Relaxed structures from a DFT study of the reaction H* + H* → H2(g) (recombinative desorption) at neighbouring atoms of two dimers in one row (Si-H and Si-H) on otherwise clean Si(001)-2×1, with one C atom just under the site

They can include metastable forms and reference structures, such as a clean host or a free molecule. Learned potentials proposed many of the starting structures, and made any amorphous part.

A slab (CH34Si111), relaxed in r2SCAN+rVV10 with the first 64 atoms held:
146
Lattice="15.3748 0 0 0 15.3748 0 0 0 22.5" pbc="T T F"
H 1.922 0.789 6
H 5.766 0.789 6
H 9.609 0.789 6
H 13.453 0.789 6
H 1.922 3.055 6
H 5.766 3.055 6
H 9.609 3.055 6
H 13.453 3.055 6
H 1.922 4.633 6
H 5.766 4.633 6
H 9.609 4.633 6
H 13.453 4.633 6
H 1.922 6.899 6
H 5.766 6.899 6
H 9.609 6.899 6
H 13.453 6.899 6
H 1.922 8.476 6
H 5.766 8.476 6
H 9.609 8.476 6
H 13.453 8.476 6
H 1.922 10.742 6
H 5.766 10.742 6
H 9.609 10.742 6
H 13.453 10.742 6
H 1.922 12.32 6
H 5.766 12.32 6
H 9.609 12.32 6
H 13.453 12.32 6
H 1.922 14.586 6
H 5.766 14.586 6
H 9.609 14.586 6
H 13.453 14.586 6
Si 1.922 1.922 6.968
Si 5.766 1.922 6.968
Si 9.609 1.922 6.968
Si 13.453 1.922 6.968
Si 1.922 5.766 6.968
Si 5.766 5.766 6.968
Si 9.609 5.766 6.968
Si 13.453 5.766 6.968
Si 1.922 9.609 6.968
Si 5.766 9.609 6.968
Si 9.609 9.609 6.968
Si 13.453 9.609 6.968
Si 1.922 13.453 6.968
Si 5.766 13.453 6.968
Si 9.609 13.453 6.968
Si 13.453 13.453 6.968
Si 0 1.922 8.327
Si 3.844 1.922 8.327
Si 7.687 1.922 8.327
Si 11.531 1.922 8.327
Si 0 5.766 8.327
Si 3.844 5.766 8.327
Si 7.687 5.766 8.327
Si 11.531 5.766 8.327
Si 0 9.609 8.327
Si 3.844 9.609 8.327
Si 7.687 9.609 8.327
Si 11.531 9.609 8.327
Si 0 13.453 8.327
Si 3.844 13.453 8.327
Si 7.687 13.453 8.327
Si 11.531 13.453 8.327
Si 11.551 0.002 9.706
Si 15.322 0.002 9.7
Si 7.652 3.84 9.671
Si 15.35 3.844 9.67
Si 3.895 3.855 9.695
Si 11.574 3.854 9.679
Si 3.916 7.674 9.683
Si 7.645 7.698 9.651
Si 11.574 7.678 9.698
Si 15.36 7.685 9.696
Si 3.867 11.535 9.685
Si 7.652 11.528 9.699
Si 11.562 11.527 9.687
Si 15.318 11.531 9.678
Si 3.877 15.37 9.67
Si 7.643 15.371 9.673
Si 1.927 0 10.937
Si 1.924 3.855 10.944
Si 9.607 3.865 10.936
Si 1.969 7.683 10.946
Si 9.578 7.71 10.92
Si 1.894 11.536 10.937
Si 9.619 11.533 10.975
Si 9.576 15.363 10.965
Si 13.469 3.833 11.106
Si 5.812 7.665 11.137
Si 5.748 11.545 11.137
Si 13.441 11.533 11.141
Si 5.758 15.35 11.108
Si 13.434 0.008 11.178
Si 5.797 3.856 11.15
Si 13.47 7.695 11.15
Si 1.911 1.925 12.257
Si 9.574 1.944 12.259
Si 2.035 5.768 12.287
Si 9.478 5.803 12.255
Si 1.92 9.613 12.261
Si 9.571 9.584 12.288
Si 1.906 13.456 12.27
Si 9.574 13.454 12.309
Si 5.728 1.896 12.489
Si 13.505 5.742 12.501
Si 5.739 9.606 12.499
Si 13.427 1.959 12.571
Si 6.085 5.76 12.579
Si 13.45 9.615 12.565
Si 13.425 13.443 12.57
Si 5.768 13.46 12.559
C 7.883 5.751 13.464
Si 7.718 1.894 13.746
Si 11.431 5.676 13.685
Si 7.731 9.516 13.748
Si 3.732 1.806 13.773
Si 0.106 2.044 13.8
Si 11.362 2.088 13.799
Si 0.168 5.65 13.794
Si 3.936 5.867 13.814
Si 3.742 9.512 13.782
Si 0.116 9.715 13.808
Si 11.412 9.757 13.825
Si 0.09 13.338 13.808
Si 11.393 13.35 13.829
Si 7.789 13.464 13.823
Si 3.73 13.57 13.792
Si 8.521 4.085 14.206
Si 0.974 0 14.526
Si 10.523 0.025 14.516
Si 2.939 3.868 14.515
Si 1.026 7.682 14.527
Si 10.648 7.672 14.477
Si 2.86 11.538 14.531
Si 8.267 7.322 14.578
Si 8.397 11.453 15.012
Si 10.677 3.965 15.136
Si 8.306 0.04 15.151
Si 3.263 7.684 15.229
Si 3.199 0.007 15.25
Si 0.71 3.849 15.253
Si 0.638 11.529 15.266
Si 10.824 11.534 15.27
H 7.799 7.067 15.969
H 7.756 11.447 16.361

A slab (CH34Si111), relaxed in r2SCAN+rVV10 with the first 64 atoms held:
146
Lattice="15.3748 0 0 0 15.3748 0 0 0 25" pbc="T T F"
H 1.922 0.789 6
H 5.766 0.789 6
H 9.609 0.789 6
H 13.453 0.789 6
H 1.922 3.055 6
H 5.766 3.055 6
H 9.609 3.055 6
H 13.453 3.055 6
H 1.922 4.633 6
H 5.766 4.633 6
H 9.609 4.633 6
H 13.453 4.633 6
H 1.922 6.899 6
H 5.766 6.899 6
H 9.609 6.899 6
H 13.453 6.899 6
H 1.922 8.476 6
H 5.766 8.476 6
H 9.609 8.476 6
H 13.453 8.476 6
H 1.922 10.742 6
H 5.766 10.742 6
H 9.609 10.742 6
H 13.453 10.742 6
H 1.922 12.32 6
H 5.766 12.32 6
H 9.609 12.32 6
H 13.453 12.32 6
H 1.922 14.586 6
H 5.766 14.586 6
H 9.609 14.586 6
H 13.453 14.586 6
Si 1.922 1.922 6.968
Si 5.766 1.922 6.968
Si 9.609 1.922 6.968
Si 13.453 1.922 6.968
Si 1.922 5.766 6.968
Si 5.766 5.766 6.968
Si 9.609 5.766 6.968
Si 13.453 5.766 6.968
Si 1.922 9.609 6.968
Si 5.766 9.609 6.968
Si 9.609 9.609 6.968
Si 13.453 9.609 6.968
Si 1.922 13.453 6.968
Si 5.766 13.453 6.968
Si 9.609 13.453 6.968
Si 13.453 13.453 6.968
Si 0 1.922 8.327
Si 3.844 1.922 8.327
Si 7.687 1.922 8.327
Si 11.531 1.922 8.327
Si 0 5.766 8.327
Si 3.844 5.766 8.327
Si 7.687 5.766 8.327
Si 11.531 5.766 8.327
Si 0 9.609 8.327
Si 3.844 9.609 8.327
Si 7.687 9.609 8.327
Si 11.531 9.609 8.327
Si 0 13.453 8.327
Si 3.844 13.453 8.327
Si 7.687 13.453 8.327
Si 11.531 13.453 8.327
Si 11.551 0.002 9.706
Si 15.322 0.002 9.699
Si 7.652 3.84 9.671
Si 15.35 3.844 9.67
Si 3.895 3.855 9.695
Si 11.574 3.854 9.679
Si 3.916 7.674 9.683
Si 7.646 7.698 9.651
Si 11.574 7.678 9.698
Si 15.36 7.685 9.696
Si 3.867 11.535 9.685
Si 7.651 11.528 9.699
Si 11.561 11.526 9.688
Si 15.318 11.531 9.678
Si 3.877 15.37 9.67
Si 7.643 15.372 9.673
Si 1.927 0 10.936
Si 1.924 3.855 10.944
Si 9.607 3.866 10.937
Si 1.969 7.683 10.946
Si 9.579 7.712 10.921
Si 1.894 11.536 10.938
Si 9.618 11.533 10.975
Si 9.576 15.363 10.965
Si 13.469 3.833 11.106
Si 5.813 7.665 11.137
Si 5.748 11.545 11.137
Si 13.441 11.533 11.141
Si 5.758 15.35 11.108
Si 13.434 0.007 11.178
Si 5.797 3.857 11.15
Si 13.47 7.695 11.151
Si 1.911 1.925 12.257
Si 9.575 1.944 12.259
Si 2.035 5.767 12.288
Si 9.478 5.805 12.254
Si 1.922 9.612 12.261
Si 9.573 9.586 12.289
Si 1.907 13.457 12.27
Si 9.574 13.454 12.309
Si 5.729 1.896 12.489
Si 13.506 5.741 12.502
Si 5.74 9.607 12.499
Si 13.428 1.959 12.572
Si 6.085 5.76 12.579
Si 13.45 9.615 12.566
Si 13.424 13.443 12.57
Si 5.768 13.46 12.559
C 7.884 5.751 13.464
Si 7.719 1.893 13.747
Si 11.431 5.677 13.685
Si 7.733 9.516 13.748
Si 3.733 1.806 13.773
Si 0.107 2.045 13.802
Si 11.363 2.086 13.799
Si 0.168 5.648 13.795
Si 3.936 5.867 13.813
Si 3.743 9.51 13.784
Si 0.118 9.712 13.808
Si 11.412 9.756 13.827
Si 0.09 13.339 13.808
Si 11.393 13.348 13.829
Si 7.789 13.464 13.824
Si 3.731 13.57 13.792
Si 8.523 4.085 14.203
Si 0.976 0 14.524
Si 10.523 0.024 14.516
Si 2.938 3.868 14.513
Si 1.028 7.68 14.528
Si 10.649 7.672 14.481
Si 2.864 11.537 14.532
Si 8.268 7.322 14.579
Si 8.4 11.453 15.014
Si 10.678 3.964 15.137
Si 8.306 0.039 15.154
Si 3.265 7.683 15.234
Si 3.201 0.007 15.251
Si 0.71 3.847 15.258
Si 0.641 11.528 15.261
Si 10.826 11.534 15.275
H 7.799 7.067 15.97
H 7.759 11.447 16.362

A slab (CH32Si111), relaxed in r2SCAN+rVV10 with the first 64 atoms held:
144
Lattice="15.3748 0 0 0 15.3748 0 0 0 25" pbc="T T F"
H 1.922 0.789 6
H 5.766 0.789 6
H 9.609 0.789 6
H 13.453 0.789 6
H 1.922 3.055 6
H 5.766 3.055 6
H 9.609 3.055 6
H 13.453 3.055 6
H 1.922 4.633 6
H 5.766 4.633 6
H 9.609 4.633 6
H 13.453 4.633 6
H 1.922 6.899 6
H 5.766 6.899 6
H 9.609 6.899 6
H 13.453 6.899 6
H 1.922 8.476 6
H 5.766 8.476 6
H 9.609 8.476 6
H 13.453 8.476 6
H 1.922 10.742 6
H 5.766 10.742 6
H 9.609 10.742 6
H 13.453 10.742 6
H 1.922 12.32 6
H 5.766 12.32 6
H 9.609 12.32 6
H 13.453 12.32 6
H 1.922 14.586 6
H 5.766 14.586 6
H 9.609 14.586 6
H 13.453 14.586 6
Si 1.922 1.922 6.968
Si 5.766 1.922 6.968
Si 9.609 1.922 6.968
Si 13.453 1.922 6.968
Si 1.922 5.766 6.968
Si 5.766 5.766 6.968
Si 9.609 5.766 6.968
Si 13.453 5.766 6.968
Si 1.922 9.609 6.968
Si 5.766 9.609 6.968
Si 9.609 9.609 6.968
Si 13.453 9.609 6.968
Si 1.922 13.453 6.968
Si 5.766 13.453 6.968
Si 9.609 13.453 6.968
Si 13.453 13.453 6.968
Si 0 1.922 8.327
Si 3.844 1.922 8.327
Si 7.687 1.922 8.327
Si 11.531 1.922 8.327
Si 0 5.766 8.327
Si 3.844 5.766 8.327
Si 7.687 5.766 8.327
Si 11.531 5.766 8.327
Si 0 9.609 8.327
Si 3.844 9.609 8.327
Si 7.687 9.609 8.327
Si 11.531 9.609 8.327
Si 0 13.453 8.327
Si 3.844 13.453 8.327
Si 7.687 13.453 8.327
Si 11.531 13.453 8.327
Si 11.555 0.003 9.699
Si 15.327 0.003 9.695
Si 7.654 3.835 9.67
Si 15.344 3.845 9.675
Si 3.895 3.855 9.699
Si 11.57 3.852 9.681
Si 3.922 7.673 9.685
Si 7.663 7.697 9.66
Si 11.576 7.678 9.697
Si 15.364 7.683 9.697
Si 3.864 11.535 9.686
Si 7.642 11.534 9.689
Si 11.549 11.53 9.689
Si 15.312 11.53 9.681
Si 3.875 15.371 9.667
Si 7.641 15.372 9.669
Si 1.927 0.002 10.937
Si 1.922 3.858 10.946
Si 9.603 3.866 10.937
Si 1.974 7.68 10.947
Si 9.595 7.706 10.941
Si 1.891 11.534 10.937
Si 9.578 0.005 10.951
Si 9.595 11.542 10.967
Si 13.461 3.838 11.117
Si 5.823 7.654 11.139
Si 13.473 7.68 11.15
Si 5.748 11.545 11.137
Si 13.429 11.521 11.145
Si 5.755 15.358 11.103
Si 13.44 0.015 11.167
Si 5.802 3.857 11.152
Si 1.911 1.926 12.257
Si 9.57 1.944 12.256
Si 2.038 5.768 12.296
Si 9.52 5.794 12.272
Si 1.92 9.611 12.26
Si 9.585 9.614 12.281
Si 1.907 13.456 12.265
Si 9.556 13.466 12.285
Si 5.732 1.897 12.492
Si 13.484 5.74 12.529
Si 5.727 9.6 12.495
Si 13.428 1.955 12.572
Si 6.103 5.753 12.591
Si 13.453 9.596 12.568
Si 13.449 13.448 12.551
Si 5.752 13.469 12.55
C 7.904 5.729 13.472
Si 11.406 5.664 13.712
Si 7.724 9.481 13.731
Si 3.733 1.809 13.772
Si 7.721 1.901 13.755
Si 0.106 2.044 13.803
Si 11.364 2.08 13.801
Si 0.163 5.647 13.799
Si 3.947 5.866 13.819
Si 3.738 9.504 13.788
Si 11.397 9.585 13.794
Si 0.12 9.7 13.808
Si 0.098 13.338 13.81
Si 11.408 13.435 13.783
Si 3.723 13.572 13.794
Si 7.769 13.552 13.817
Si 8.553 4.067 14.2
Si 0.977 0.003 14.527
Si 10.475 0.062 14.531
Si 2.942 3.87 14.517
Si 8.355 7.325 14.529
Si 1.035 7.671 14.533
Si 2.861 11.534 14.531
Si 10.672 7.58 14.774
Si 8.392 11.479 14.804
Si 10.698 11.512 14.911
Si 8.261 0.073 15.223
Si 10.695 3.934 15.155
Si 3.272 7.679 15.242
Si 3.201 0.011 15.252
Si 0.712 3.847 15.259
Si 0.638 11.521 15.261

A slab (CH36Si111), relaxed in r2SCAN+rVV10 with the first 64 atoms held:
148
Lattice="15.3748 0 0 0 15.3748 0 0 0 25" pbc="T T F"
H 1.922 0.789 6
H 5.766 0.789 6
H 9.609 0.789 6
H 13.453 0.789 6
H 1.922 3.055 6
H 5.766 3.055 6
H 9.609 3.055 6
H 13.453 3.055 6
H 1.922 4.633 6
H 5.766 4.633 6
H 9.609 4.633 6
H 13.453 4.633 6
H 1.922 6.899 6
H 5.766 6.899 6
H 9.609 6.899 6
H 13.453 6.899 6
H 1.922 8.476 6
H 5.766 8.476 6
H 9.609 8.476 6
H 13.453 8.476 6
H 1.922 10.742 6
H 5.766 10.742 6
H 9.609 10.742 6
H 13.453 10.742 6
H 1.922 12.32 6
H 5.766 12.32 6
H 9.609 12.32 6
H 13.453 12.32 6
H 1.922 14.586 6
H 5.766 14.586 6
H 9.609 14.586 6
H 13.453 14.586 6
Si 1.922 1.922 6.968
Si 5.766 1.922 6.968
Si 9.609 1.922 6.968
Si 13.453 1.922 6.968
Si 1.922 5.766 6.968
Si 5.766 5.766 6.968
Si 9.609 5.766 6.968
Si 13.453 5.766 6.968
Si 1.922 9.609 6.968
Si 5.766 9.609 6.968
Si 9.609 9.609 6.968
Si 13.453 9.609 6.968
Si 1.922 13.453 6.968
Si 5.766 13.453 6.968
Si 9.609 13.453 6.968
Si 13.453 13.453 6.968
Si 0 1.922 8.327
Si 3.844 1.922 8.327
Si 7.687 1.922 8.327
Si 11.531 1.922 8.327
Si 0 5.766 8.327
Si 3.844 5.766 8.327
Si 7.687 5.766 8.327
Si 11.531 5.766 8.327
Si 0 9.609 8.327
Si 3.844 9.609 8.327
Si 7.687 9.609 8.327
Si 11.531 9.609 8.327
Si 0 13.453 8.327
Si 3.844 13.453 8.327
Si 7.687 13.453 8.327
Si 11.531 13.453 8.327
Si 11.552 0.001 9.704
Si 15.325 0.003 9.697
Si 7.656 3.836 9.672
Si 15.343 3.846 9.678
Si 3.897 3.856 9.701
Si 11.573 3.853 9.682
Si 3.921 7.673 9.685
Si 7.657 7.699 9.655
Si 11.578 7.678 9.697
Si 15.364 7.683 9.697
Si 3.862 11.535 9.684
Si 7.636 11.534 9.684
Si 11.556 11.528 9.682
Si 15.311 11.53 9.68
Si 3.877 15.371 9.669
Si 7.645 15.371 9.675
Si 1.927 0.001 10.937
Si 1.922 3.858 10.947
Si 9.606 3.867 10.939
Si 1.974 7.681 10.948
Si 9.59 7.706 10.929
Si 1.89 11.534 10.936
Si 9.596 11.535 10.943
Si 9.58 15.37 10.969
Si 13.46 3.843 11.122
Si 5.822 7.66 11.138
Si 13.474 7.682 11.148
Si 5.744 11.542 11.134
Si 13.43 11.518 11.143
Si 5.758 15.355 11.108
Si 13.437 0.014 11.172
Si 5.805 3.861 11.157
Si 9.581 9.615 12.249
Si 1.913 1.926 12.257
Si 9.575 1.945 12.268
Si 2.038 5.768 12.296
Si 9.515 5.793 12.262
Si 1.918 9.613 12.261
Si 9.559 13.443 12.284
Si 1.905 13.455 12.265
Si 5.735 1.898 12.493
Si 13.474 5.747 12.533
Si 5.747 9.603 12.496
Si 5.757 13.462 12.549
Si 13.426 1.958 12.577
Si 6.114 5.764 12.591
Si 13.435 9.596 12.566
Si 13.441 13.443 12.551
C 7.919 5.759 13.473
Si 11.386 5.712 13.712
Si 7.756 9.485 13.724
Si 3.734 1.809 13.772
Si 7.722 1.91 13.758
Si 0.108 2.043 13.802
Si 11.365 2.089 13.817
Si 0.159 5.652 13.796
Si 3.952 5.868 13.817
Si 3.746 9.51 13.78
Si 11.363 9.58 13.776
Si 0.109 9.701 13.804
Si 0.094 13.337 13.808
Si 11.398 13.404 13.786
Si 7.779 13.485 13.816
Si 3.725 13.57 13.79
Si 8.551 4.091 14.213
Si 0.975 0.001 14.526
Si 10.486 0.05 14.531
Si 2.95 3.873 14.516
Si 1.03 7.676 14.53
Si 2.859 11.533 14.527
Si 8.301 7.315 14.622
Si 10.695 7.601 14.898
Si 8.327 11.451 14.982
Si 10.731 11.49 15.006
Si 10.694 3.963 15.143
Si 3.2 0.008 15.246
Si 8.275 0.045 15.175
Si 0.72 3.85 15.246
Si 3.268 7.684 15.227
Si 0.636 11.52 15.258
H 7.641 7.089 15.94
H 11.048 7.591 16.348
H 7.808 11.445 16.381
H 11.273 11.502 16.396

A slab (CH34Si111), relaxed in r2SCAN+rVV10 with the first 64 atoms held:
146
Lattice="15.3748 0 0 0 15.3748 0 0 0 25" pbc="T T F"
H 1.922 0.789 6
H 5.766 0.789 6
H 9.609 0.789 6
H 13.453 0.789 6
H 1.922 3.055 6
H 5.766 3.055 6
H 9.609 3.055 6
H 13.453 3.055 6
H 1.922 4.633 6
H 5.766 4.633 6
H 9.609 4.633 6
H 13.453 4.633 6
H 1.922 6.899 6
H 5.766 6.899 6
H 9.609 6.899 6
H 13.453 6.899 6
H 1.922 8.476 6
H 5.766 8.476 6
H 9.609 8.476 6
H 13.453 8.476 6
H 1.922 10.742 6
H 5.766 10.742 6
H 9.609 10.742 6
H 13.453 10.742 6
H 1.922 12.32 6
H 5.766 12.32 6
H 9.609 12.32 6
H 13.453 12.32 6
H 1.922 14.586 6
H 5.766 14.586 6
H 9.609 14.586 6
H 13.453 14.586 6
Si 1.922 1.922 6.968
Si 5.766 1.922 6.968
Si 9.609 1.922 6.968
Si 13.453 1.922 6.968
Si 1.922 5.766 6.968
Si 5.766 5.766 6.968
Si 9.609 5.766 6.968
Si 13.453 5.766 6.968
Si 1.922 9.609 6.968
Si 5.766 9.609 6.968
Si 9.609 9.609 6.968
Si 13.453 9.609 6.968
Si 1.922 13.453 6.968
Si 5.766 13.453 6.968
Si 9.609 13.453 6.968
Si 13.453 13.453 6.968
Si 0 1.922 8.327
Si 3.844 1.922 8.327
Si 7.687 1.922 8.327
Si 11.531 1.922 8.327
Si 0 5.766 8.327
Si 3.844 5.766 8.327
Si 7.687 5.766 8.327
Si 11.531 5.766 8.327
Si 0 9.609 8.327
Si 3.844 9.609 8.327
Si 7.687 9.609 8.327
Si 11.531 9.609 8.327
Si 0 13.453 8.327
Si 3.844 13.453 8.327
Si 7.687 13.453 8.327
Si 11.531 13.453 8.327
Si 11.551 0.001 9.704
Si 15.326 0.003 9.695
Si 7.655 3.837 9.673
Si 15.344 3.846 9.676
Si 3.896 3.855 9.699
Si 11.569 3.853 9.683
Si 3.922 7.673 9.684
Si 7.66 7.699 9.658
Si 11.576 7.679 9.699
Si 15.366 7.683 9.695
Si 3.864 11.535 9.684
Si 7.639 11.534 9.687
Si 11.554 11.528 9.685
Si 15.314 11.53 9.678
Si 3.876 15.371 9.668
Si 7.641 15.37 9.672
Si 1.928 0.002 10.937
Si 1.922 3.857 10.945
Si 9.604 3.872 10.945
Si 1.975 7.68 10.946
Si 9.593 7.71 10.94
Si 1.892 11.534 10.936
Si 9.598 11.541 10.954
Si 9.576 15.373 10.964
Si 13.46 3.84 11.118
Si 5.821 7.659 11.137
Si 13.476 7.681 11.146
Si 5.745 11.542 11.134
Si 13.433 11.521 11.139
Si 5.755 15.355 11.106
Si 13.439 0.015 11.168
Si 5.801 3.859 11.155
Si 1.911 1.926 12.257
Si 9.567 1.946 12.262
Si 2.038 5.767 12.294
Si 9.509 5.8 12.276
Si 1.922 9.611 12.26
Si 9.573 9.619 12.267
Si 1.907 13.455 12.264
Si 9.554 13.451 12.291
Si 5.731 1.896 12.493
Si 13.483 5.745 12.528
Si 5.742 9.601 12.496
Si 13.451 13.444 12.547
Si 5.755 13.463 12.549
Si 13.429 1.956 12.572
Si 6.107 5.759 12.588
Si 13.453 9.598 12.558
C 7.906 5.748 13.47
Si 11.405 5.702 13.714
Si 7.743 9.486 13.734
Si 3.731 1.808 13.773
Si 7.718 1.899 13.758
Si 0.107 2.046 13.803
Si 11.364 2.077 13.801
Si 0.163 5.649 13.796
Si 3.948 5.866 13.817
Si 3.745 9.506 13.783
Si 11.392 9.588 13.774
Si 0.118 9.703 13.805
Si 0.099 13.337 13.808
Si 11.414 13.413 13.785
Si 7.773 13.492 13.819
Si 3.725 13.571 13.792
Si 8.542 4.078 14.199
Si 0.975 0.003 14.527
Si 10.482 0.045 14.527
Si 2.942 3.871 14.516
Si 1.033 7.674 14.531
Si 2.861 11.533 14.527
Si 8.292 7.309 14.612
Si 10.675 7.604 14.817
Si 10.712 11.499 14.943
Si 8.314 11.457 14.979
Si 10.686 3.947 15.121
Si 8.269 0.044 15.19
Si 3.27 7.681 15.234
Si 3.2 0.008 15.251
Si 0.712 3.85 15.257
Si 0.639 11.521 15.261
H 7.655 7.075 15.939
H 7.812 11.455 16.383
